Relaxed structures from a DFT study of C on In's site at the I1 stacking fault on (0001) in InN (P63mc)

They can include metastable forms and reference structures, such as a clean host or a free molecule. Learned potentials proposed many of the starting structures, and made any amorphous part.

A guest at one site (CIn107N108, charge +1), relaxed in r2SCAN:
216
Lattice="10.6427 -6.1446 0 0 12.2892 0 -1.7738 1.0241 25.7689" pbc="T T T"
N 8.867 -3.072 2.159
N 0 0 2.161
N 3.547 0 2.164
N 7.095 0.001 2.165
N 1.773 3.071 2.161
N 5.324 3.073 2.166
N 8.869 3.07 2.158
N -0.002 6.144 2.16
N 3.549 6.145 2.158
N 7.094 6.145 2.16
N 1.774 9.214 2.166
N 5.32 9.215 2.165
In 7.095 -4.097 2.862
In 5.322 -1.025 2.858
In 8.869 -1.024 2.862
In -0.002 2.049 2.856
In 3.548 2.049 2.857
In 7.098 2.049 2.865
In 1.774 5.121 2.853
In 5.322 5.122 2.862
In 8.868 5.119 2.853
In -0.002 8.191 2.862
In 3.548 8.19 2.865
In 1.773 11.264 2.857
N 5.319 -1.023 5.033
N 8.866 -1.022 5.042
N -0.002 2.049 5.032
N 3.548 2.049 5.033
N 7.099 2.049 5.044
N 1.774 5.118 5.029
N 5.323 5.124 5.042
N 8.871 5.121 5.029
N -0.002 8.189 5.042
N 3.548 8.189 5.044
N 7.092 8.194 5.042
N 1.773 11.264 5.033
In 5.318 -3.066 5.735
In 8.869 -3.072 5.728
In 0 0.001 5.723
In 3.546 0.001 5.724
In 7.088 -0.001 5.735
In 1.773 3.072 5.723
In 5.321 3.073 5.728
In 8.872 3.08 5.735
In 0.004 6.138 5.733
In 3.542 6.138 5.735
In 7.102 6.143 5.733
In 1.773 9.217 5.728
N 5.311 -3.054 7.918
N 8.869 -3.072 7.908
N 0.008 0.005 7.9
N 3.538 0.005 7.901
N 7.074 -0.001 7.918
N 1.773 3.063 7.9
N 5.321 3.072 7.908
N 8.878 3.091 7.918
N 0.011 6.127 7.917
N 3.536 6.127 7.918
N 7.115 6.144 7.917
N 1.773 9.217 7.908
In 7.086 -4.088 8.587
In 1.773 -1.022 8.594
In 5.292 -1.007 8.632
In 8.858 -1.02 8.587
In 0.001 2.048 8.594
In 3.546 2.048 8.594
In 7.104 2.056 8.586
In 1.773 5.087 8.632
In 5.332 5.125 8.587
In 8.898 5.138 8.632
In 0.002 8.181 8.587
In 3.545 8.181 8.586
N 7.067 -4.074 10.761
N 5.241 -0.977 10.84
N 8.836 -1.01 10.761
N -0.01 2.054 10.775
N 3.558 2.055 10.776
N 7.123 2.07 10.761
N 1.774 5.028 10.84
N 5.355 5.134 10.761
N 8.949 5.167 10.84
N 0.005 8.157 10.761
N 3.543 8.158 10.761
N 1.774 11.253 10.775
In 8.845 -3.058 11.429
In 5.345 3.086 11.429
In 1.774 9.19 11.428
In 7.066 0.024 11.457
In 8.904 3.085 11.457
In -0.007 6.108 11.457
In 3.554 6.108 11.457
In 7.124 6.169 11.457
In 5.286 9.23 11.457
In 0.092 0.053 11.551
In 3.455 0.053 11.55
In 1.774 2.967 11.551
N 8.846 -3.059 13.6
N 5.241 -3.017 13.639
N 7.007 0.043 13.639
N 5.345 3.086 13.6
N 8.95 3.127 13.639
N 0.007 6.048 13.639
N 3.541 6.048 13.639
N 7.183 6.187 13.639
N 1.774 9.19 13.6
N 0.482 0.278 13.817
N 3.066 0.278 13.817
N 1.774 2.517 13.817
In 8.996 -5.074 14.326
In 3.445 -1.961 14.326
In 7.064 -2.03 14.308
C 1.774 1.023 14.338
In 8.869 1.024 14.308
In 5.195 1.07 14.326
In 0.023 3.964 14.326
In 3.524 3.964 14.326
In 7.127 4.115 14.308
In 1.774 7.132 14.308
In 5.321 7.169 14.308
In 0.103 10.327 14.326
N 1.774 1.024 15.915
N 8.884 -5.11 16.469
N 7.087 -2.044 16.467
N 5.307 1.035 16.469
N 8.869 1.024 16.467
N -0.002 4.078 16.469
N 3.55 4.078 16.469
N 7.103 4.101 16.467
N 1.774 7.159 16.467
N 5.322 7.168 16.467
N 0.018 10.248 16.469
N 3.531 10.248 16.469
In 0.055 0.031 17.038
In 3.493 0.031 17.038
In 1.774 3.008 17.038
In 5.312 -3.066 17.156
In 8.854 -3.064 17.175
In 7.085 0.005 17.156
In 5.337 3.081 17.175
In 8.879 3.078 17.156
In 0.001 6.132 17.157
In 3.548 6.132 17.156
In 7.106 6.15 17.157
In 1.774 9.199 17.175
N 0.033 0.018 19.222
N 3.515 0.018 19.222
N 1.774 3.034 19.222
N 5.317 -3.069 19.32
N 8.865 -3.071 19.329
N 7.09 0.002 19.32
N 5.326 3.074 19.329
N 8.875 3.075 19.32
N 0.001 6.138 19.32
N 3.547 6.138 19.32
N 7.102 6.147 19.32
N 1.774 9.211 19.329
In 8.891 -5.128 19.991
In 3.543 -2.027 19.991
In 7.091 -2.046 20.026
In 1.774 1.023 20.022
In 5.3 1.016 19.991
In 8.869 1.023 20.02
In 0.017 4.081 19.991
In 3.531 4.081 19.991
In 7.1 4.098 20.026
In 1.774 7.163 20.026
In 5.322 7.168 20.02
In 0.005 10.262 19.991
N 8.879 -5.127 22.165
N 3.547 -2.038 22.164
N 7.096 -2.049 22.191
N 1.774 1.023 22.182
N 5.312 1.018 22.164
N 8.869 1.023 22.188
N 0.01 4.09 22.165
N 3.539 4.09 22.164
N 7.095 4.095 22.191
N 1.774 7.168 22.191
N 5.322 7.168 22.188
N 0.001 10.251 22.164
In 5.316 -3.07 22.882
In 8.875 -3.076 22.873
In 0.001 -0.001 22.893
In 3.548 -0.001 22.893
In 7.09 0.003 22.882
In 1.775 3.071 22.893
In 5.316 3.068 22.873
In 8.875 3.074 22.882
In 0 6.138 22.882
In 3.548 6.137 22.882
In 7.101 6.147 22.882
In 1.774 9.223 22.873
N 8.87 -3.073 25.047
N 5.32 3.071 25.048
N 1.774 9.218 25.048
N 5.318 -3.072 25.054
N 0.001 -0.001 25.061
N 3.548 -0.001 25.061
N 7.093 0.002 25.054
N 1.775 3.071 25.061
N 8.872 3.073 25.054
N 0 6.142 25.054
N 3.549 6.141 25.054
N 7.097 6.146 25.054
In 7.095 -2.048 25.751
In -1.774 1.025 25.756
In 1.774 1.023 25.761
In 5.322 1.026 25.76
In 8.868 1.024 25.753
In -0.002 4.095 25.756
In 3.55 4.096 25.76
In 7.095 4.095 25.75
In 1.775 7.169 25.75
In 5.321 7.169 25.753
In 0.002 10.238 25.76
In 3.546 10.239 25.76

A guest at one site (CIn107N108, charge +1), relaxed in r2SCAN:
216
Lattice="10.6427 -6.1446 0 0 12.2892 0 -1.7738 1.0241 25.7689" pbc="T T T"
In 8.895 -3.204 -0.002
In 1.75 2.94 -0.002
In 8.971 3.157 -0.002
In 7.221 6.187 -0.002
C 0 12.288 0.003
N 0.001 -0.001 1.581
N 8.869 -3.091 2.143
N 3.533 0.01 2.142
N 7.096 0 2.14
N 1.776 3.053 2.142
N 8.886 3.08 2.142
N 3.548 6.144 2.14
N 7.111 6.154 2.142
N 1.758 9.225 2.142
N 5.315 -3.068 2.151
N 5.33 3.076 2.151
N 0.001 6.135 2.151
In 1.72 -0.993 2.711
In 0.001 1.984 2.712
In 8.925 5.152 2.712
In 7.083 -4.089 2.85
In 5.312 -1.018 2.833
In 8.869 -1.037 2.833
In 3.562 2.055 2.849
In 7.108 2.053 2.833
In 1.775 5.107 2.833
In 5.333 5.127 2.833
In 0.001 8.177 2.849
In 3.537 8.198 2.833
N 1.741 -1.004 4.896
N 0 2.011 4.897
N 8.902 5.14 4.897
N 7.092 -4.094 5.005
N 5.316 -1.02 4.997
N 8.869 -1.03 4.997
N 3.551 2.051 5.004
N 7.101 2.053 4.997
N 1.774 5.114 4.997
N 5.328 5.125 4.997
N 0 8.19 5.004
N 3.542 8.197 4.997
In 5.317 -3.069 5.701
In 8.886 -3.087 5.668
In 0 0.001 5.698
In 3.526 -0.006 5.667
In 7.095 0.001 5.698
In 1.757 3.058 5.668
In 5.325 3.075 5.701
In 8.874 3.095 5.667
In 0 6.141 5.701
In 3.548 6.145 5.697
In 7.117 6.138 5.668
In 1.769 9.24 5.667
N 8.877 -3.077 7.841
N 3.536 -0.004 7.84
N 1.763 3.067 7.841
N 8.869 3.085 7.841
N 7.104 6.141 7.841
N 1.772 9.23 7.84
N 5.321 -3.071 7.867
N -0.001 0.001 7.857
N 7.094 0.002 7.865
N 5.319 3.073 7.867
N -0.001 6.147 7.867
N 3.546 6.146 7.865
In 7.1 -4.098 8.549
In 3.541 2.046 8.55
In 0 8.201 8.55
In 1.773 -1.023 8.57
In 5.315 -1.019 8.558
In 8.868 -1.029 8.558
In -0.001 2.049 8.57
In 7.1 2.053 8.558
In 1.773 5.116 8.558
In 5.325 5.125 8.558
In 8.869 5.122 8.57
In 3.541 8.197 8.558
N 7.095 -4.096 10.724
N 1.773 -1.023 10.738
N 5.318 -1.02 10.73
N 8.867 -1.024 10.731
N -0.001 2.048 10.738
N 3.544 2.047 10.724
N 7.096 2.052 10.73
N 1.772 5.119 10.73
N 5.321 5.123 10.731
N 8.869 5.122 10.738
N 0 8.197 10.724
N 3.543 8.194 10.73
In 5.319 -3.07 11.428
In 8.865 -3.071 11.437
In -0.001 0.001 11.443
In 3.547 0.002 11.44
In 7.094 0.003 11.434
In 1.775 3.073 11.437
In 5.318 3.073 11.431
In 8.869 3.071 11.437
In -0.002 6.148 11.431
In 3.545 6.145 11.434
In 7.092 6.147 11.437
In 1.772 9.216 11.44
N 5.317 -3.07 13.61
N 8.866 -3.07 13.617
N 0 -0.001 13.622
N 3.548 0 13.621
N 7.094 0.004 13.617
N 1.775 3.074 13.617
N 5.316 3.072 13.614
N 8.868 3.069 13.617
N -0.002 6.148 13.614
N 3.543 6.143 13.617
N 7.091 6.145 13.617
N 1.774 9.216 13.621
In 8.866 -5.12 14.315
In 3.547 -2.048 14.328
In 7.089 -2.046 14.315
In 1.775 1.027 14.319
In 5.32 1.026 14.325
In 8.867 1.023 14.328
In 0.001 4.099 14.315
In 3.547 4.097 14.328
In 7.093 4.093 14.315
In 1.772 7.168 14.325
In 5.316 7.172 14.315
In -0.002 10.237 14.319
N 7.087 -2.047 16.491
N 1.777 1.028 16.495
N 5.32 1.024 16.505
N 8.868 1.023 16.51
N 0.005 4.098 16.491
N 3.547 4.096 16.51
N 7.095 4.09 16.491
N 1.772 7.168 16.505
N 5.315 7.173 16.491
N 8.867 7.168 16.491
N -0.003 10.234 16.495
N 3.546 10.24 16.51
In 8.867 -3.066 17.169
In 3.544 0.003 17.198
In 7.092 -0.005 17.198
In 1.77 3.071 17.202
In 5.325 3.072 17.199
In 8.867 3.074 17.202
In 0.001 6.14 17.199
In 3.549 6.148 17.198
In 7.088 6.141 17.168
In 1.768 9.216 17.198
In 5.323 9.215 17.202
In 0.004 12.286 17.17
N 8.869 -3.068 19.341
N 7.09 6.14 19.341
N 0.005 12.285 19.342
N 3.539 0.007 19.382
N 7.092 -0.013 19.382
N 1.766 3.067 19.389
N 5.333 3.074 19.382
N 8.868 3.079 19.389
N 0.003 6.131 19.382
N 3.556 6.152 19.382
N 1.762 9.218 19.382
N 5.329 9.211 19.389
In 8.868 7.167 19.988
In 7.113 -2.063 20.079
In 1.754 1.014 20.078
In 5.321 1.022 20.066
In 8.869 1.02 20.051
In -0.018 4.082 20.079
In 3.549 4.096 20.051
In 7.097 4.116 20.078
In 1.774 7.167 20.066
In 5.341 7.158 20.079
In 3.546 10.24 20.051
In -0.003 10.261 20.078
N 8.87 7.166 22.134
N 8.87 1.014 22.228
N 3.555 4.098 22.228
N 3.542 10.242 22.228
N 7.137 -2.088 22.275
N 1.721 1.005 22.275
N 5.322 1.022 22.252
N -0.041 4.056 22.276
N 7.108 4.149 22.275
N 5.375 7.149 22.275
N 1.775 7.166 22.252
N -0.011 10.293 22.275
In 3.526 0.004 22.917
In 7.102 -0.025 22.918
In 1.783 3.075 22.9
In 5.339 3.086 22.918
In 8.87 3.061 22.9
In -0.005 6.12 22.918
In 3.571 6.149 22.918
In 1.758 9.231 22.917
In 5.314 9.219 22.9
In 8.87 -3.181 22.995
In 7.188 6.196 22.995
In -0.091 12.34 22.994
N 5.297 -3.059 25.063
N 7.109 -0.096 25.092
N 3.461 0.035 25.092
N 8.87 3.041 25.063
N 1.8 3.085 25.063
N 5.398 3.129 25.092
N -0.011 6.048 25.092
N 3.637 6.18 25.092
N 1.699 9.273 25.092
N 8.87 -3.63 25.251
N -0.481 0.277 25.251
N 7.578 6.421 25.252
In 5.323 1.023 25.749
In 1.775 7.167 25.749
In 3.52 -2.033 25.762
In 1.65 1.066 25.766
In 3.578 4.112 25.762
In -1.773 7.133 25.762
In -0.099 10.325 25.766

A guest at one site (CIn107N108, charge +1), relaxed in r2SCAN:
216
Lattice="10.6427 -6.1446 0 0 12.2892 0 -1.7738 1.0241 25.7689" pbc="T T T"
N 7.086 0 2.141
N 8.858 3.066 2.147
N 3.543 6.139 2.143
N 7.085 6.139 2.147
N 1.766 9.215 2.15
N -0.007 12.286 2.146
N 8.863 -3.078 2.15
N 3.54 -0.002 2.153
N 1.768 3.067 2.152
N 5.314 3.068 2.153
N -0.005 6.139 2.151
N 5.315 9.217 2.151
In 8.86 -1.027 2.845
In 8.862 5.116 2.846
In -0.007 8.19 2.847
In 3.541 8.19 2.847
In 7.088 8.189 2.849
In 5.317 -1.025 2.852
In -0.007 2.043 2.853
In 3.541 2.045 2.857
In 7.09 2.043 2.856
In 1.769 5.117 2.851
In 5.315 5.118 2.854
In 1.766 11.262 2.853
N 7.099 -4.094 5.021
N 1.775 -1.023 5.023
N 5.325 -1.021 5.022
N 8.869 -1.023 5.018
N 0.002 2.049 5.024
N 3.55 2.049 5.025
N 7.102 2.048 5.027
N 1.776 5.122 5.021
N 5.327 5.124 5.025
N 8.873 5.123 5.019
N 0.003 8.195 5.019
N 3.551 8.198 5.021
In 5.327 -3.068 5.721
In 8.872 -3.069 5.72
In 0.003 0.002 5.723
In 3.55 -0.001 5.719
In 7.099 -0.001 5.725
In 1.775 3.074 5.72
In 5.326 3.074 5.716
In 8.877 3.076 5.723
In 0 6.147 5.714
In 3.55 6.149 5.714
In 7.103 6.149 5.722
In 1.775 9.219 5.722
N 5.34 -3.058 7.898
N 8.884 -3.063 7.895
N 0.014 0.009 7.897
N 3.556 0.004 7.891
N 7.106 0.002 7.901
N 1.785 3.079 7.894
N 5.336 3.078 7.887
N 8.891 3.082 7.899
N 0.007 6.15 7.887
N 3.559 6.155 7.885
N 7.117 6.157 7.899
N 1.781 9.225 7.898
In 7.113 -4.082 8.597
In 1.785 -1.015 8.595
In 5.326 -1.01 8.6
In 8.883 -1.018 8.595
In 0.012 2.056 8.592
In 3.562 2.053 8.577
In 7.113 2.057 8.578
In 1.784 5.132 8.576
In 5.336 5.13 8.569
In 8.889 5.129 8.598
In 0.015 8.19 8.599
In 3.563 8.205 8.577
N 3.572 2.058 10.749
N 7.127 2.063 10.747
N 1.795 5.138 10.749
N 5.346 5.135 10.738
N 3.576 8.213 10.747
N 7.125 -4.07 10.78
N 1.791 -1.011 10.776
N 5.32 -0.99 10.784
N 8.889 -1.015 10.776
N 0.024 2.062 10.772
N 8.906 5.134 10.781
N 0.028 8.175 10.783
In 7.113 0.022 11.449
In 1.809 3.093 11.431
In 5.349 3.088 11.431
In 3.574 6.161 11.431
In 7.113 6.156 11.442
In 1.801 9.222 11.449
In 8.904 -3.055 11.484
In 5.338 -3.047 11.454
In 0.032 0.023 11.484
In 3.543 0.033 11.49
In 8.899 3.074 11.455
In 0.026 6.125 11.49
N 5.34 -3.023 13.639
N 7.123 0.021 13.632
N 1.855 3.12 13.598
N 5.367 3.082 13.595
N 8.921 3.064 13.639
N 3.578 6.18 13.595
N 7.106 6.151 13.621
N 1.806 9.231 13.632
N 8.937 -3.052 13.692
N 0.051 0.049 13.692
N 3.506 0.071 13.709
N 0.041 6.073 13.709
In 3.557 -2 14.334
In 7.133 -2.026 14.316
In 8.915 1.009 14.334
In 5.345 1.052 14.309
In 7.131 4.093 14.31
In 1.809 7.176 14.309
In 5.336 7.201 14.31
In 8.866 7.167 14.32
In 0.039 10.263 14.316
In 1.764 1.164 14.413
In 0.116 4.019 14.413
In 3.618 4.138 14.358
N 7.157 -2.025 16.489
N 3.521 -1.916 16.511
N 8.97 0.936 16.512
N 5.333 1.035 16.48
N 7.181 4.067 16.478
N 3.686 4.176 16.451
N 8.826 7.144 16.483
N 1.789 7.174 16.48
N 5.339 7.259 16.478
N 0.051 10.283 16.489
N 1.577 1.538 16.738
N 0.346 3.669 16.738
In 5.336 3.105 17.122
In 3.583 6.142 17.122
In 8.836 -3.145 17.207
In 5.32 -2.997 17.166
In 7.118 0.018 17.18
In 3.519 0.157 17.208
In 8.933 3.034 17.166
In 0.122 6.042 17.209
In 7.047 6.117 17.153
In 1.801 9.228 17.18
In -0.08 12.297 17.207
C 1.194 2.738 17.392
N 1.492 2.91 18.75
N 8.806 -3.107 19.35
N 3.517 0.011 19.344
N 7.075 -0.013 19.341
N 5.298 3.039 19.303
N 8.852 3.041 19.332
N -0.006 6.113 19.344
N 3.507 6.142 19.303
N 7.05 6.119 19.324
N 1.752 9.206 19.341
N 5.286 9.218 19.332
N -0.062 12.252 19.35
In 1.717 1.004 19.943
In -0.046 4.057 19.944
In 3.534 4.089 19.854
In 7.052 -2.054 20.046
In 5.309 1.014 20.035
In 8.853 1 20.031
In 7.074 4.073 20.016
In 8.81 7.135 20.05
In 1.759 7.164 20.035
In 5.291 7.163 20.016
In -0.027 10.207 20.046
In 3.518 10.24 20.03
N 3.484 4.06 22.043
N 1.741 1.036 22.108
N -0.006 4.062 22.108
N 7.07 -2.061 22.204
N 5.298 1.009 22.192
N 8.85 1.004 22.192
N 7.066 4.079 22.181
N 1.748 7.157 22.192
N 5.291 7.153 22.182
N 8.837 7.151 22.202
N -0.024 10.226 22.204
N 3.52 10.235 22.192
In 5.273 3.067 22.845
In 3.518 6.106 22.846
In 8.854 -3.084 22.873
In 3.51 0 22.866
In 7.072 -0.011 22.899
In 1.75 3.059 22.875
In 8.841 3.055 22.894
In -0.019 6.113 22.867
In 7.062 6.126 22.893
In 1.753 9.203 22.899
In 5.292 9.202 22.894
In -0.018 12.283 22.873
N 8.86 -3.078 25.04
N 3.522 -0.003 25.034
N 1.759 3.064 25.034
N 5.292 3.07 25.017
N -0.015 6.125 25.035
N 3.531 6.121 25.018
N -0.01 12.285 25.04
N 7.077 -0.007 25.061
N 8.85 3.062 25.058
N 7.077 6.135 25.056
N 1.759 9.205 25.061
N 5.303 9.206 25.057
In 5.298 1.023 25.739
In 7.07 4.083 25.746
In 1.761 7.151 25.74
In 5.297 7.154 25.746
In 8.855 7.161 25.745
In 7.081 -2.059 25.75
In 1.757 1.018 25.756
In 8.858 1.011 25.751
In -0.014 4.085 25.756
In 3.531 4.087 25.756
In -0.017 10.235 25.75
In 3.531 10.239 25.751

A guest at one site (CIn107N108, charge +1), relaxed in r2SCAN:
216
Lattice="10.6427 -6.1446 0 0 12.2892 0 -1.7738 1.0241 25.7689" pbc="T T T"
In 8.825 -3.078 0.001
In 10.582 6.111 0.005
In 1.746 9.183 0.001
N 5.257 3.036 1.999
N 3.513 0.012 2.062
N 7.07 -0.016 2.146
N 1.766 3.038 2.063
N 8.839 3.055 2.136
N -0.02 6.124 2.147
N 3.521 6.133 2.147
N 7.064 6.129 2.137
N 5.293 9.211 2.147
N 8.843 -3.085 2.159
N 1.749 9.202 2.159
N -0.033 12.271 2.157
In 5.283 -1.024 2.821
In -0.016 2.036 2.828
In 3.523 2.035 2.829
In 7.046 2.042 2.8
In 1.754 5.089 2.821
In 5.291 5.082 2.8
In 8.834 5.102 2.848
In -0.029 8.175 2.849
In 7.064 8.178 2.849
In 1.755 11.259 2.828
In 8.844 -1.035 2.854
In 3.525 8.179 2.854
N 5.295 -1.027 4.989
N 8.849 -1.031 5.016
N -0.011 2.042 4.995
N 3.532 2.04 4.989
N 7.065 2.046 4.972
N 1.757 5.101 4.99
N 5.303 5.097 4.973
N 8.849 5.11 5.011
N -0.02 8.182 5.013
N 3.531 8.181 5.016
N 7.075 8.182 5.013
N 1.762 11.26 4.995
In 8.854 -3.083 5.706
In 3.53 -0.007 5.712
In 7.071 -0.002 5.693
In 1.759 3.061 5.71
In 5.303 3.062 5.71
In 8.843 3.059 5.701
In -0.012 6.132 5.707
In 3.533 6.126 5.694
In 7.069 6.13 5.701
In 1.756 9.211 5.705
In 5.303 9.215 5.707
In -0.016 12.281 5.7
N 8.861 -3.078 7.874
N 3.538 -0.003 7.877
N 7.085 -0.001 7.864
N 1.767 3.066 7.876
N 5.313 3.067 7.875
N 8.857 3.065 7.871
N -0.006 6.139 7.875
N 3.541 6.138 7.866
N 7.083 6.138 7.871
N 1.765 9.215 7.874
N 5.313 9.217 7.875
N -0.009 12.284 7.87
In 5.316 -1.025 8.577
In 8.858 -1.027 8.57
In -0.009 2.043 8.576
In 3.54 2.044 8.58
In 7.088 2.042 8.579
In 1.768 5.117 8.574
In 5.312 5.117 8.579
In 8.859 5.115 8.57
In -0.008 8.19 8.572
In 3.539 8.189 8.57
In 7.086 8.188 8.572
In 1.764 11.261 8.578
N 7.094 -4.095 10.745
N 1.774 -1.023 10.749
N 5.325 -1.019 10.748
N 8.868 -1.023 10.743
N -0.001 2.048 10.746
N 3.549 2.05 10.748
N 7.1 2.047 10.749
N 1.776 5.122 10.744
N 5.323 5.122 10.749
N 8.87 5.12 10.743
N 0.004 8.195 10.744
N 3.549 8.197 10.743
In 5.322 -3.067 11.447
In 8.868 -3.072 11.445
In -0.001 0.001 11.448
In 3.549 0.001 11.446
In 1.774 3.074 11.443
In 5.325 3.072 11.446
In 8.875 3.072 11.449
In 0.001 6.146 11.441
In 3.548 6.15 11.443
In 7.099 6.147 11.447
In 7.099 0.001 11.456
In 1.776 9.219 11.452
N 5.332 -3.056 13.63
N 8.88 -3.068 13.626
N 0.008 0.008 13.628
N 3.556 0.008 13.624
N 7.109 0.007 13.639
N 1.784 3.079 13.622
N 5.337 3.073 13.624
N 8.888 3.075 13.631
N 0.01 6.149 13.62
N 3.556 6.159 13.622
N 7.111 6.154 13.628
N 1.786 9.226 13.636
In 8.884 -5.111 14.339
In 3.559 -2.033 14.336
In 7.112 -2.044 14.336
In 1.784 1.031 14.322
In 5.328 1.026 14.332
In 8.888 1.027 14.336
In 0.01 4.104 14.321
In 3.563 4.106 14.306
In 7.112 4.102 14.317
In 1.778 7.174 14.33
In 5.333 7.181 14.317
In 0.013 10.254 14.336
N 8.896 -5.104 16.523
N 3.564 -2.017 16.518
N 7.129 -2.042 16.517
N 1.79 1.043 16.496
N 5.327 1.024 16.511
N 8.904 1.024 16.518
N 0.024 4.102 16.495
N 3.578 4.115 16.474
N 7.126 4.104 16.49
N 1.775 7.175 16.509
N 5.342 7.193 16.489
N 0.022 10.268 16.517
In 5.34 -3.052 17.19
In 8.907 -3.056 17.217
In 0.032 0.026 17.217
In 3.543 0.03 17.227
In 7.114 0.014 17.188
In 1.811 3.095 17.164
In 5.345 3.086 17.172
In 8.896 3.079 17.19
In 0.023 6.127 17.227
In 3.57 6.159 17.171
In 7.109 6.154 17.175
In 1.794 9.227 17.188
N 1.855 3.12 19.326
N 5.364 3.082 19.329
N 3.576 6.178 19.329
N 7.105 6.151 19.348
N 8.938 -3.051 19.418
N 5.34 -3.025 19.368
N 7.12 0.019 19.364
N 0.052 0.05 19.418
N 3.504 0.069 19.438
N 8.919 3.066 19.368
N 0.037 6.074 19.438
N 1.802 9.23 19.364
In 7.133 -2.027 20.039
In 5.343 1.051 20.033
In 7.128 4.094 20.034
In 1.807 7.176 20.033
In 5.335 7.2 20.034
In 8.866 7.168 20.039
In 0.036 10.265 20.039
In 3.557 -2.003 20.056
In 8.912 1.011 20.056
In 1.764 1.164 20.136
In 0.115 4.02 20.136
In 3.616 4.137 20.086
N 7.156 -2.025 22.212
N 3.52 -1.917 22.234
N 8.968 0.937 22.234
N 5.332 1.035 22.204
N 7.18 4.068 22.202
N 3.682 4.175 22.18
N 8.825 7.145 22.203
N 1.787 7.174 22.204
N 5.338 7.258 22.202
N 0.049 10.284 22.212
N 1.576 1.537 22.459
N 0.344 3.67 22.459
In 5.336 3.105 22.846
In 3.582 6.142 22.846
In 8.835 -3.145 22.93
In 5.319 -2.997 22.89
In 7.117 0.018 22.902
In 3.518 0.156 22.932
In 8.932 3.035 22.89
In 0.12 6.043 22.932
In 7.047 6.118 22.877
In 1.799 9.228 22.903
In -0.081 12.298 22.93
C 1.193 2.738 23.114
N 1.489 2.909 24.471
N 5.298 3.039 25.028
N 3.506 6.143 25.028
N 7.049 6.119 25.047
N 8.804 -3.107 25.073
N 3.516 0.011 25.067
N 7.074 -0.013 25.064
N 8.851 3.041 25.056
N -0.007 6.113 25.068
N 1.751 9.207 25.064
N 5.285 9.219 25.056
N -0.063 12.252 25.073
In 3.535 4.09 25.578
In 1.715 1.005 25.666
In -0.047 4.057 25.666
In 7.074 4.074 25.739
In 5.29 7.163 25.74
In 5.308 1.014 25.759
In 8.851 1 25.754
In 1.757 7.164 25.759
In 3.517 10.24 25.754
